Relaxed structures from a DFT study of Al on Ga's site at the threading edge (a-type) dislocation in GaN (P63mc)

They can include metastable forms and reference structures, such as a clean host or a free molecule. Learned potentials proposed many of the starting structures, and made any amorphous part.

The defect in the dipole's cell (AlGa339N340, charge -2), relaxed in r2SCAN:
680
Lattice="27.1054 0 -0.0001 1.511 27.6512 -0.0001 0 0 10.3674" pbc="T T T"
Ga 19.521 7.013 0
Ga 16.333 7.075 -0.001
Ga 17.973 9.808 0.005
Ga 21.073 9.774 0.005
Ga 14.91 9.945 0.004
Ga 24.163 9.853 0.004
Ga 27.192 10.046 0.003
Ga 11.895 10.131 0.004
Ga 19.518 12.546 0.008
Ga 22.578 12.569 0.006
Ga 16.496 12.695 0.006
Ga 25.586 12.768 0.002
Ga 13.5 12.898 0.005
Ga 1.442 13.058 0.001
Ga 10.526 13.124 0.004
Ga 4.45 13.266 0.002
Ga 7.513 13.286 0.003
Ga 21.037 15.262 0.005
Ga 18.053 15.425 0.006
Ga 24.018 15.471 0.001
Ga 15.078 15.666 0.007
Ga 26.978 15.77 0.001
Ga 12.079 15.864 0.007
Ga 2.893 15.974 0.004
Ga 9.045 16.015 0.006
Ga 5.967 16.056 0.005
Ga 19.651 18.105 0.014
Ga 16.732 18.419 0.011
Ga 25.326 18.48 0
Ga 13.701 18.606 0.008
Ga 1.268 18.685 0.003
Ga 10.623 18.748 0.006
Ga 4.375 18.797 0.004
Ga 7.505 18.816 0.005
Ga 18.866 21.106 0.025
Ga 15.577 21.288 0
Ga 12.34 21.448 0.001
Ga 9.117 21.543 0.001
Ga 5.89 21.559 0
Ga 21.034 23.697 0.004
Ga 17.529 23.891 0.005
Ga 24.546 23.916 -0.001
Ga 14.144 24.076 0
Ga 15.943 26.658 0
N 21.076 9.784 1.949
N 24.167 9.865 1.947
N 11.877 10.149 1.949
N 27.208 10.059 1.945
N 3.033 10.379 1.927
N 8.942 10.42 1.928
N 5.987 10.652 1.904
N 19.524 12.565 1.943
N 22.57 12.588 1.94
N 16.502 12.708 1.947
N 25.579 12.78 1.941
N 13.508 12.917 1.95
N 1.434 13.069 1.94
N 10.531 13.137 1.943
N 4.436 13.294 1.934
N 7.525 13.315 1.935
N 21.031 15.303 1.925
N 18.046 15.431 1.938
N 24.018 15.478 1.933
N 26.972 15.782 1.941
N 12.086 15.88 1.949
N 2.884 15.989 1.942
N 9.056 16.031 1.945
N 5.968 16.068 1.944
N 19.567 18.14 1.938
N 22.482 18.137 1.904
N 16.688 18.434 1.948
N 25.364 18.496 1.935
N 1.284 18.693 1.943
N 4.381 18.799 1.947
N 7.508 18.819 1.949
N 10.621 18.755 1.95
N 23.48 21.179 1.916
N 26.58 21.337 1.945
N 19.52 1.533 1.961
N 16.192 1.589 1.963
N 22.857 1.577 1.961
N 12.82 1.745 1.962
N 26.249 1.729 1.96
N 2.557 1.911 1.963
N 9.424 1.925 1.964
N 5.994 2.088 1.97
N 17.881 4.282 1.959
N 21.163 4.269 1.958
N 24.47 4.34 1.959
N 14.588 4.375 1.96
N 0.726 4.5 1.961
N 11.246 4.538 1.963
N 4.163 4.71 1.969
N 7.821 4.729 1.971
N 19.523 7.014 1.955
N 22.731 7.036 1.955
N 16.323 7.079 1.956
N 13.121 7.217 1.957
N 25.952 7.15 1.955
N 2.089 7.366 1.953
N 9.893 7.417 1.954
N 5.21 7.799 1.954
N 6.779 7.81 1.954
N 17.976 9.82 1.95
N 14.906 9.959 1.951
N 15.081 15.683 1.951
N 13.682 18.619 1.95
N 18.623 21.106 1.962
N 15.49 21.297 1.951
N 12.315 21.444 1.954
N 2.678 21.48 1.95
N 5.897 21.548 1.953
N 9.113 21.535 1.955
N 21.033 23.636 1.979
N 17.518 23.869 1.971
N 24.562 23.902 1.963
N 14.136 24.058 1.961
N 27.957 24.079 1.957
N 4.198 24.221 1.958
N 10.808 24.208 1.96
N 7.506 24.266 1.959
N 19.35 26.459 1.968
N 22.715 26.461 1.966
N 15.943 26.631 1.964
N 26.142 26.638 1.961
N 2.442 26.813 1.96
N 12.555 26.812 1.962
N 5.83 26.966 1.963
N 9.18 26.966 1.964
Ga 22.088 20.004 2.42
Ga 17.85 0.671 2.589
Ga 21.192 0.671 2.588
Ga 14.473 0.823 2.59
Ga 24.585 0.824 2.589
Ga 0.887 1 2.59
Ga 11.085 1.003 2.591
Ga 4.307 1.172 2.587
Ga 7.68 1.173 2.588
Ga 16.217 3.436 2.59
Ga 19.519 3.379 2.59
Ga 22.829 3.422 2.59
Ga 12.882 3.586 2.59
Ga 26.183 3.565 2.59
Ga 2.48 3.751 2.593
Ga 9.5 3.768 2.594
Ga 5.994 3.966 2.595
Ga 17.907 6.122 2.593
Ga 21.134 6.107 2.593
Ga 14.685 6.215 2.592
Ga 24.372 6.177 2.591
Ga 0.526 6.332 2.59
Ga 11.45 6.375 2.591
Ga 3.815 6.528 2.592
Ga 8.175 6.55 2.593
Ga 19.518 8.849 2.597
Ga 16.401 8.916 2.598
Ga 22.648 8.87 2.597
Ga 25.755 8.982 2.597
Ga 13.323 9.057 2.598
Ga 1.697 9.187 2.598
Ga 10.291 9.245 2.599
Ga 4.609 9.552 2.592
Ga 7.377 9.568 2.592
Ga 17.978 11.65 2.599
Ga 21.056 11.61 2.598
Ga 24.129 11.694 2.596
Ga 14.944 11.799 2.599
Ga 27.149 11.898 2.594
Ga 11.944 11.997 2.597
Ga 3.005 12.197 2.595
Ga 8.971 12.239 2.596
Ga 5.986 12.406 2.596
Ga 19.512 14.38 2.598
Ga 22.571 14.406 2.593
Ga 16.497 14.539 2.598
Ga 25.578 14.611 2.592
Ga 13.522 14.765 2.597
Ga 1.435 14.899 2.594
Ga 10.527 14.969 2.597
Ga 4.444 15.098 2.597
Ga 7.505 15.119 2.598
Ga 21.04 17.103 2.579
Ga 18.053 17.244 2.595
Ga 24.005 17.302 2.584
Ga 15.126 17.53 2.599
Ga 26.934 17.62 2.591
Ga 12.112 17.719 2.597
Ga 2.859 17.814 2.594
Ga 5.95 17.891 2.595
Ga 9.05 17.857 2.597
Al 19.838 19.878 2.565
Ga 16.972 20.263 2.591
Ga 25.075 20.313 2.584
Ga 13.856 20.454 2.591
Ga 28.22 20.52 2.586
Ga 4.305 20.63 2.589
Ga 10.69 20.589 2.592
Ga 7.502 20.652 2.591
Ga 19.17 22.899 2.595
Ga 22.909 22.934 2.584
Ga 15.763 23.121 2.588
Ga 26.316 23.157 2.58
Ga 2.561 23.313 2.585
Ga 12.433 23.28 2.588
Ga 5.863 23.386 2.588
Ga 9.143 23.374 2.589
Ga 21.032 25.542 2.586
Ga 17.603 25.711 2.589
Ga 24.473 25.732 2.587
Ga 14.207 25.895 2.59
Ga 27.884 25.912 2.587
Ga 4.166 26.064 2.587
Ga 7.505 26.113 2.588
Ga 10.837 26.053 2.589
N 17.912 6.13 4.547
N 21.127 6.117 4.546
N 14.71 6.219 4.545
N 24.347 6.185 4.544
N 0.445 6.327 4.541
N 11.534 6.367 4.542
N 3.559 6.494 4.522
N 8.437 6.514 4.523
N 19.515 8.846 4.542
N 16.402 8.909 4.542
N 22.642 8.866 4.54
N 13.341 9.044 4.54
N 25.739 8.973 4.537
N 1.659 9.171 4.533
N 10.333 9.226 4.536
N 4.537 9.541 4.504
N 7.452 9.558 4.505
N 17.967 11.633 4.538
N 21.055 11.598 4.537
N 24.137 11.677 4.534
N 14.937 11.784 4.541
N 27.155 11.884 4.535
N 11.941 11.979 4.54
N 3.002 12.194 4.526
N 8.977 12.235 4.529
N 5.987 12.372 4.516
N 19.497 14.35 4.529
N 22.584 14.373 4.524
N 16.491 14.526 4.537
N 25.586 14.599 4.53
N 13.514 14.745 4.542
N 1.442 14.888 4.533
N 10.521 14.957 4.538
N 4.451 15.081 4.531
N 7.498 15.102 4.533
N 21.03 17.014 4.496
N 18.076 17.241 4.524
N 23.983 17.29 4.513
N 15.143 17.513 4.544
N 26.918 17.608 4.533
N 12.117 17.705 4.544
N 2.854 17.803 4.538
N 9.047 17.845 4.541
N 5.947 17.882 4.539
N 20.213 19.849 4.498
N 21.798 19.864 4.519
N 17.123 20.242 4.549
N 24.93 20.3 4.539
N 28.176 20.516 4.544
N 4.292 20.63 4.545
N 10.701 20.586 4.548
N 7.501 20.651 4.547
N 26.298 23.166 4.549
N 2.554 23.326 4.549
N 5.861 23.397 4.549
N 17.846 0.697 4.556
N 21.195 0.698 4.555
N 14.472 0.849 4.554
N 24.583 0.853 4.552
N 0.884 1.029 4.553
N 11.087 1.027 4.555
N 4.31 1.204 4.558
N 7.676 1.204 4.559
N 19.519 3.398 4.551
N 22.827 3.445 4.55
N 16.218 3.455 4.551
N 12.891 3.603 4.552
N 26.173 3.587 4.55
N 2.464 3.768 4.557
N 9.516 3.781 4.558
N 5.995 4.029 4.57
N 13.901 20.446 4.551
N 19.204 22.931 4.568
N 22.861 22.955 4.556
N 15.781 23.123 4.558
N 12.438 23.288 4.553
N 9.143 23.382 4.551
N 21.031 25.576 4.563
N 17.604 25.735 4.557
N 24.468 25.754 4.554
N 14.208 25.915 4.555
N 27.882 25.937 4.551
N 4.168 26.088 4.553
N 7.504 26.131 4.553
N 10.834 26.074 4.555
Ga 4.883 7.713 5.088
Ga 7.109 7.728 5.089
Ga 16.189 1.61 5.181
Ga 19.52 1.551 5.18
Ga 22.858 1.601 5.18
Ga 12.821 1.766 5.181
Ga 26.246 1.753 5.18
Ga 2.553 1.934 5.18
Ga 9.427 1.945 5.18
Ga 5.994 2.121 5.177
Ga 17.881 4.291 5.181
Ga 21.161 4.279 5.181
Ga 14.593 4.383 5.179
Ga 24.463 4.352 5.179
Ga 0.707 4.507 5.176
Ga 11.264 4.542 5.176
Ga 4.119 4.731 5.181
Ga 7.867 4.748 5.182
Ga 19.521 7.013 5.184
Ga 22.718 7.036 5.183
Ga 16.333 7.074 5.183
Ga 25.908 7.146 5.18
Ga 13.166 7.209 5.18
Ga 1.944 7.352 5.18
Ga 10.042 7.399 5.181
Ga 17.973 9.808 5.189
Ga 21.073 9.774 5.188
Ga 14.909 9.944 5.188
Ga 24.163 9.853 5.188
Ga 27.192 10.047 5.186
Ga 11.894 10.131 5.187
Ga 3.01 10.375 5.182
Ga 8.968 10.415 5.183
Ga 5.988 10.574 5.171
Ga 19.517 12.545 5.191
Ga 22.577 12.569 5.189
Ga 16.495 12.694 5.19
Ga 25.586 12.769 5.186
Ga 13.5 12.897 5.189
Ga 1.441 13.059 5.185
Ga 10.525 13.124 5.188
Ga 4.45 13.266 5.186
Ga 7.513 13.286 5.187
Ga 21.036 15.261 5.189
Ga 18.05 15.422 5.193
Ga 24.015 15.473 5.183
Ga 15.077 15.665 5.191
Ga 26.977 15.77 5.184
Ga 12.079 15.864 5.191
Ga 2.892 15.975 5.188
Ga 9.045 16.015 5.19
Ga 5.967 16.056 5.188
Ga 19.64 18.092 5.19
Ga 22.407 18.123 5.171
Ga 16.727 18.416 5.197
Ga 25.321 18.48 5.184
Ga 13.698 18.606 5.192
Ga 1.266 18.685 5.186
Ga 10.622 18.748 5.19
Ga 4.374 18.797 5.187
Ga 7.504 18.816 5.188
Ga 18.836 21.114 5.192
Ga 23.195 21.132 5.166
Ga 15.571 21.287 5.188
Ga 26.494 21.334 5.177
Ga 12.338 21.448 5.186
Ga 2.65 21.489 5.181
Ga 9.116 21.543 5.185
Ga 5.89 21.559 5.184
Ga 21.031 23.697 5.187
Ga 17.527 23.895 5.189
Ga 24.544 23.913 5.182
Ga 14.143 24.076 5.184
Ga 27.946 24.1 5.18
Ga 4.195 24.243 5.18
Ga 10.808 24.227 5.182
Ga 7.505 24.286 5.182
Ga 19.346 26.49 5.181
Ga 22.718 26.492 5.179
Ga 15.942 26.659 5.183
Ga 26.138 26.665 5.181
Ga 2.44 26.842 5.18
Ga 12.554 26.837 5.182
Ga 5.833 26.994 5.179
Ga 9.175 26.992 5.18
N 19.521 1.533 7.145
N 16.192 1.589 7.146
N 22.857 1.577 7.145
N 12.819 1.747 7.146
N 26.248 1.728 7.144
N 2.557 1.911 7.147
N 9.423 1.925 7.148
N 17.881 4.282 7.143
N 21.163 4.268 7.142
N 24.47 4.34 7.142
N 14.588 4.375 7.144
N 0.726 4.499 7.145
N 11.246 4.538 7.146
N 19.523 7.014 7.139
N 22.731 7.036 7.138
N 16.323 7.079 7.14
N 25.952 7.15 7.138
N 13.121 7.217 7.141
N 2.089 7.366 7.136
N 9.893 7.417 7.138
N 5.21 7.799 7.137
N 6.779 7.81 7.138
N 17.976 9.82 7.134
N 21.076 9.783 7.132
N 24.168 9.863 7.131
N 14.905 9.959 7.135
N 11.877 10.149 7.133
N 27.208 10.058 7.129
N 3.033 10.379 7.111
N 8.942 10.42 7.112
N 5.987 10.652 7.088
N 19.524 12.563 7.126
N 22.571 12.586 7.123
N 16.502 12.708 7.131
N 25.579 12.778 7.125
N 13.508 12.917 7.134
N 1.434 13.069 7.123
N 10.531 13.137 7.127
N 4.436 13.294 7.117
N 7.525 13.315 7.118
N 21.034 15.296 7.109
N 18.045 15.431 7.126
N 24.02 15.473 7.115
N 15.081 15.684 7.134
N 26.972 15.782 7.125
N 12.086 15.88 7.132
N 2.884 15.99 7.126
N 9.056 16.031 7.129
N 5.968 16.068 7.128
N 19.57 18.111 7.099
N 22.483 18.124 7.088
N 16.691 18.438 7.135
N 25.363 18.495 7.119
N 13.683 18.619 7.134
N 1.283 18.693 7.126
N 4.381 18.799 7.131
N 7.508 18.819 7.133
N 10.621 18.755 7.134
N 18.585 21.148 7.118
N 23.463 21.171 7.1
N 15.491 21.295 7.139
N 26.579 21.339 7.127
N 12.314 21.444 7.139
N 2.677 21.48 7.134
N 5.897 21.548 7.137
N 9.113 21.534 7.138
N 24.56 23.898 7.146
N 14.135 24.059 7.145
N 27.956 24.079 7.14
N 4.198 24.221 7.141
N 10.807 24.208 7.144
N 7.506 24.266 7.143
N 22.715 26.46 7.15
N 15.94 26.635 7.148
N 26.141 26.636 7.145
N 2.441 26.813 7.143
N 12.554 26.813 7.146
N 5.83 26.966 7.147
N 9.18 26.966 7.147
N 5.994 2.088 7.154
N 4.163 4.71 7.153
N 7.821 4.729 7.154
N 21.029 23.634 7.163
N 17.511 23.881 7.154
N 19.349 26.46 7.152
Ga 19.915 19.938 7.686
Ga 22.141 19.953 7.668
Ga 17.85 0.671 7.773
Ga 21.192 0.671 7.772
Ga 14.472 0.825 7.774
Ga 24.584 0.823 7.772
Ga 0.887 1 7.773
Ga 11.085 1.003 7.775
Ga 4.307 1.172 7.771
Ga 7.68 1.173 7.772
Ga 16.217 3.436 7.774
Ga 19.52 3.379 7.774
Ga 22.829 3.422 7.773
Ga 12.882 3.587 7.774
Ga 26.183 3.565 7.773
Ga 2.48 3.75 7.777
Ga 9.5 3.768 7.777
Ga 5.994 3.966 7.778
Ga 17.907 6.122 7.777
Ga 21.134 6.106 7.776
Ga 14.685 6.215 7.776
Ga 24.372 6.176 7.775
Ga 0.526 6.331 7.774
Ga 11.449 6.376 7.775
Ga 3.815 6.528 7.776
Ga 8.175 6.55 7.777
Ga 19.518 8.848 7.781
Ga 16.4 8.916 7.782
Ga 22.648 8.869 7.78
Ga 25.755 8.982 7.781
Ga 13.323 9.057 7.782
Ga 1.698 9.186 7.781
Ga 10.291 9.245 7.782
Ga 4.609 9.552 7.776
Ga 7.377 9.568 7.776
Ga 17.978 11.649 7.783
Ga 21.056 11.61 7.781
Ga 24.129 11.692 7.78
Ga 14.943 11.799 7.783
Ga 27.15 11.897 7.778
Ga 11.944 11.997 7.78
Ga 3.005 12.197 7.779
Ga 8.971 12.239 7.78
Ga 5.986 12.406 7.779
Ga 19.511 14.379 7.781
Ga 22.573 14.401 7.777
Ga 16.497 14.54 7.782
Ga 25.58 14.609 7.775
Ga 13.522 14.765 7.781
Ga 1.436 14.899 7.777
Ga 10.527 14.969 7.781
Ga 4.444 15.098 7.781
Ga 7.505 15.119 7.782
Ga 21.035 17.094 7.764
Ga 18.057 17.251 7.783
Ga 24.011 17.292 7.766
Ga 15.128 17.532 7.782
Ga 26.935 17.62 7.775
Ga 12.113 17.719 7.781
Ga 2.859 17.814 7.778
Ga 5.95 17.891 7.779
Ga 9.05 17.857 7.78
Ga 16.983 20.264 7.783
Ga 25.079 20.315 7.762
Ga 13.857 20.454 7.775
Ga 28.22 20.52 7.769
Ga 4.305 20.63 7.773
Ga 10.69 20.589 7.775
Ga 7.502 20.652 7.775
Ga 19.159 22.913 7.781
Ga 22.906 22.933 7.767
Ga 15.762 23.121 7.771
Ga 26.317 23.158 7.765
Ga 2.561 23.313 7.769
Ga 12.432 23.28 7.772
Ga 5.863 23.386 7.772
Ga 9.143 23.374 7.773
Ga 21.031 25.542 7.77
Ga 17.6 25.717 7.774
Ga 24.472 25.731 7.77
Ga 14.206 25.896 7.773
Ga 27.884 25.912 7.771
Ga 4.166 26.064 7.771
Ga 7.505 26.113 7.771
Ga 10.836 26.053 7.772
N 17.846 0.696 9.74
N 21.195 0.698 9.739
N 14.473 0.848 9.738
N 24.584 0.853 9.736
N 0.884 1.029 9.737
N 11.087 1.027 9.739
N 4.31 1.204 9.742
N 7.676 1.204 9.743
N 19.519 3.398 9.735
N 22.827 3.445 9.734
N 16.218 3.455 9.735
N 12.891 3.603 9.735
N 26.173 3.587 9.734
N 2.465 3.768 9.741
N 9.516 3.781 9.742
N 17.912 6.13 9.73
N 21.127 6.117 9.73
N 14.71 6.219 9.729
N 24.347 6.185 9.728
N 0.445 6.327 9.724
N 11.535 6.367 9.726
N 3.559 6.494 9.706
N 8.438 6.514 9.706
N 19.515 8.846 9.725
N 16.403 8.909 9.725
N 22.642 8.866 9.724
N 13.341 9.044 9.724
N 25.739 8.973 9.721
N 1.659 9.171 9.717
N 10.333 9.226 9.719
N 4.537 9.541 9.688
N 7.452 9.558 9.689
N 17.968 11.634 9.722
N 21.055 11.598 9.72
N 24.138 11.677 9.718
N 14.938 11.785 9.724
N 27.155 11.884 9.719
N 11.941 11.979 9.724
N 3.002 12.193 9.71
N 8.978 12.235 9.712
N 5.988 12.372 9.7
N 19.499 14.351 9.712
N 22.586 14.373 9.709
N 16.493 14.528 9.721
N 25.588 14.598 9.714
N 13.516 14.746 9.726
N 1.443 14.888 9.716
N 10.521 14.957 9.722
N 4.452 15.081 9.715
N 7.499 15.102 9.717
N 21.033 17.017 9.683
N 18.088 17.248 9.714
N 23.991 17.287 9.695
N 15.147 17.515 9.727
N 26.921 17.608 9.717
N 12.119 17.705 9.728
N 2.855 17.803 9.721
N 9.048 17.845 9.725
N 5.948 17.882 9.723
N 20.254 19.855 9.727
N 21.822 19.866 9.716
N 17.139 20.247 9.741
N 24.939 20.3 9.718
N 13.905 20.446 9.735
N 28.178 20.516 9.727
N 4.293 20.63 9.729
N 10.702 20.586 9.732
N 7.501 20.651 9.73
N 22.864 22.957 9.739
N 15.781 23.125 9.741
N 26.299 23.166 9.734
N 2.555 23.326 9.733
N 12.438 23.288 9.737
N 5.862 23.397 9.733
N 9.144 23.382 9.734
N 21.032 25.575 9.746
N 17.605 25.734 9.743
N 24.468 25.755 9.737
N 14.208 25.915 9.738
N 27.882 25.937 9.735
N 4.168 26.088 9.736
N 7.505 26.131 9.736
N 10.834 26.074 9.738
N 5.995 4.029 9.754
N 19.207 22.926 9.756
Ga 4.883 7.713 10.272
Ga 7.109 7.728 10.272
Ga 16.189 1.61 10.364
Ga 19.52 1.551 10.364
Ga 22.859 1.601 10.363
Ga 12.821 1.766 10.365
Ga 26.246 1.753 10.364
Ga 2.553 1.934 10.363
Ga 9.427 1.945 10.364
Ga 5.994 2.121 10.361
Ga 17.881 4.291 10.365
Ga 21.161 4.279 10.364
Ga 14.593 4.383 10.363
Ga 24.463 4.353 10.362
Ga 0.708 4.507 10.36
Ga 11.264 4.542 10.36
Ga 4.119 4.731 10.365
Ga 7.867 4.748 10.366
Ga 22.718 7.036 10.366
Ga 25.908 7.146 10.364
Ga 13.166 7.209 10.364
Ga 1.944 7.351 10.364
Ga 10.042 7.399 10.365
Ga 3.01 10.375 10.365
Ga 8.968 10.415 10.366
Ga 5.989 10.574 10.355
Ga 22.419 18.114 10.363
Ga 23.218 21.14 10.357
Ga 26.498 21.334 10.363
Ga 2.652 21.489 10.365
Ga 27.947 24.101 10.364
Ga 4.195 24.243 10.364
Ga 10.808 24.227 10.366
Ga 7.505 24.286 10.366
Ga 19.347 26.489 10.364
Ga 22.719 26.493 10.363
Ga 26.139 26.665 10.365
Ga 2.44 26.842 10.364
Ga 12.554 26.837 10.366
Ga 5.833 26.994 10.363
Ga 9.176 26.992 10.364
